Relaxed surfaces of Sr4Ba6V6O25 (P3)

Miller indices refer to the conventional cell with roughly a = 10.3 Å, c = 7.7 Å. A slab's termination, or an adsorbate's site, needn't be the most stable one. Unless it was free, the lattice is the bulk crystal's, which may come from another functional.

A (0001) slab (12 Ba, 50 O, 8 Sr and 12 V atoms), relaxed in r2SCAN with the first 39 atoms held:
82
Lattice="10.248 0 0 -5.124 8.875 0 0 0 30.5685" pbc="T T F"
O 0.956 2.522 12.232
O -3.418 6.786 12.232
O 2.462 8.442 12.232
O -1.444 4.8 12.927
O 1.689 5.224 12.927
O -0.245 7.726 12.927
V 1.74 3.554 13.339
V -2.916 5.591 13.339
V 1.176 8.605 13.339
Ba 2.596 0.153 13.449
Ba 8.818 2.172 13.449
Ba 3.958 6.551 13.449
O 5.952 1.397 13.535
O 3.358 3.022 13.535
O 6.063 4.456 13.535
O 0.81 3.405 14.758
O -2.58 6.471 14.758
O 1.77 7.874 14.758
Sr 0 5.917 15.094
Sr 5.124 2.958 15.474
O 3.405 0.983 15.78
O 7.695 2.457 15.78
O 4.273 5.435 15.78
O 0 0 15.995
O -0.974 4.461 16.999
O 1.748 5.801 16.999
O -0.774 7.488 16.999
Ba 1.052 2.108 17.071
Ba -3.825 6.91 17.071
Ba 2.773 8.733 17.071
V 4.046 0.285 17.203
V 7.978 3.361 17.203
V 3.348 5.229 17.203
O 5.466 1.17 17.559
O 3.404 3.556 17.559
O 6.501 4.149 17.559
O 2.846 0.493 18.395
O 8.398 2.218 18.395
O 4.128 6.164 18.395
Sr 5.124 2.958 8.143
O 3.325 1.104 8.277
O 7.63 2.328 8.277
O 4.417 5.444 8.277
O 0 0 9.465
Ba 1.059 2.159 9.528
Ba -3.784 6.879 9.528
Ba 2.725 8.712 9.528
O -0.895 4.182 9.576
O 1.95 6.009 9.576
O -1.055 7.56 9.576
V 3.968 0.381 9.679
V 7.934 3.246 9.679
V 3.47 5.248 9.679
O 5.478 1.178 9.909
O 3.405 3.543 9.909
O 6.489 4.155 9.909
O 2.974 0.802 11.005
O 8.067 2.175 11.005
Sr 0 5.917 11.025
O 4.331 5.898 11.005
Sr 5.124 2.958 11.653
Sr 0 5.917 18.657
Sr 5.124 2.958 19.287
O 0.856 2.297 19.97
O -3.563 6.986 19.97
O 2.707 8.468 19.97
O -1.51 4.944 20.428
O 1.597 5.096 20.428
O -0.087 7.71 20.428
Ba 2.84 0.237 20.88
Ba 8.623 2.341 20.88
Ba 3.909 6.297 20.88
V 1.616 3.446 20.977
V -2.947 5.753 20.977
V 1.332 8.551 20.977
O 6.08 1.323 21.172
O 3.23 2.948 21.172
O 6.062 4.604 21.172
Sr 0 5.917 22.27
O 0.632 3.503 22.378
O -2.406 6.576 22.378
O 1.775 7.671 22.378

A (10-10) slab (12 Ba, 50 O, 8 Sr and 12 V atoms), relaxed in r2SCAN with the first 43 atoms held:
82
Lattice="7.5743 0 0 0 10.248 0 0 0 33.4861" pbc="T T F"
Ba 1.989 1.166 12.332
O 3.299 7.704 12.412
O 6.936 0.996 12.719
Sr 3.635 5.124 12.966
Sr 7.321 5.124 12.966
O 5.54 3.376 13.082
V 1.879 8.04 13.292
O 4.32 0.851 13.447
V 5.743 1.776 13.654
O 1.468 3.435 13.659
O 1.468 6.568 14.082
O 5.54 6.098 14.422
O 2.075 9.309 14.426
O 6.099 8.871 14.734
O 6.099 1.72 15.327
V 1.879 3.384 15.328
O 3.299 4.314 15.477
V 5.743 7.394 15.522
Sr 0.239 0 15.924
Sr 4.015 0 15.924
O 2.075 1.766 15.86
O 0.772 4.168 16.361
O 4.32 7.677 16.426
Ba 1.989 6.554 16.711
O 6.936 6.974 16.664
Ba 5.611 4.072 16.775
O 2.075 9.42 17.486
O 6.099 9.906 17.712
O 4.32 1.719 17.9
O 6.936 2.278 18.39
V 5.743 1.078 18.597
Ba 1.989 2.528 18.73
O 4.535 5.124 18.883
Ba 5.611 7.475 19.025
V 1.879 9.072 19.153
O 0.772 7.786 19.316
O 3.299 8.478 19.884
O 1.468 0.245 20.032
O 5.54 0.774 20.269
Ba 5.611 3.825 20.848
O 0.772 3.418 20.971
Ba 1.989 6.29 21.207
O 3.299 2.58 21.287
Ba 5.586 9.206 8.027
O 5.929 4.837 8.751
O 2.252 4.615 8.869
O 4.381 7.215 8.971
O 7.011 7.433 9.175
V 5.741 6.28 9.537
Ba 1.945 7.177 9.843
O 5.241 0.179 9.864
Ba 5.733 2.636 10.266
V 1.955 3.901 10.333
O 0.761 2.673 10.388
O 3.342 3.22 11.104
O 5.641 5.985 11.241
O 1.56 5.26 11.362
Ba 5.689 8.944 11.981
O 0.762 8.477 12.078
Sr 3.675 10.199 21.91
O 7.042 6.059 22.041
O 5.583 8.479 21.992
Sr 7.332 10.179 22.02
V 1.882 2.883 22.142
O 4.307 6.008 22.22
O 1.67 8.534 22.414
V 5.689 6.914 22.664
O 1.509 1.402 22.906
O 2.029 4.118 23.341
O 5.594 1.165 23.409
O 5.685 3.895 23.54
V 1.82 8.451 24.139
Sr 0.055 5.105 24.426
O 5.772 6.748 24.358
V 5.656 2.467 24.495
O 3.166 9.416 24.474
Sr 3.833 5.181 24.565
O 1.91 6.765 24.647
O 0.537 9.342 24.753
Ba 1.864 1.261 25.43
O 4.207 2.704 25.414
O 7.137 2.668 25.379
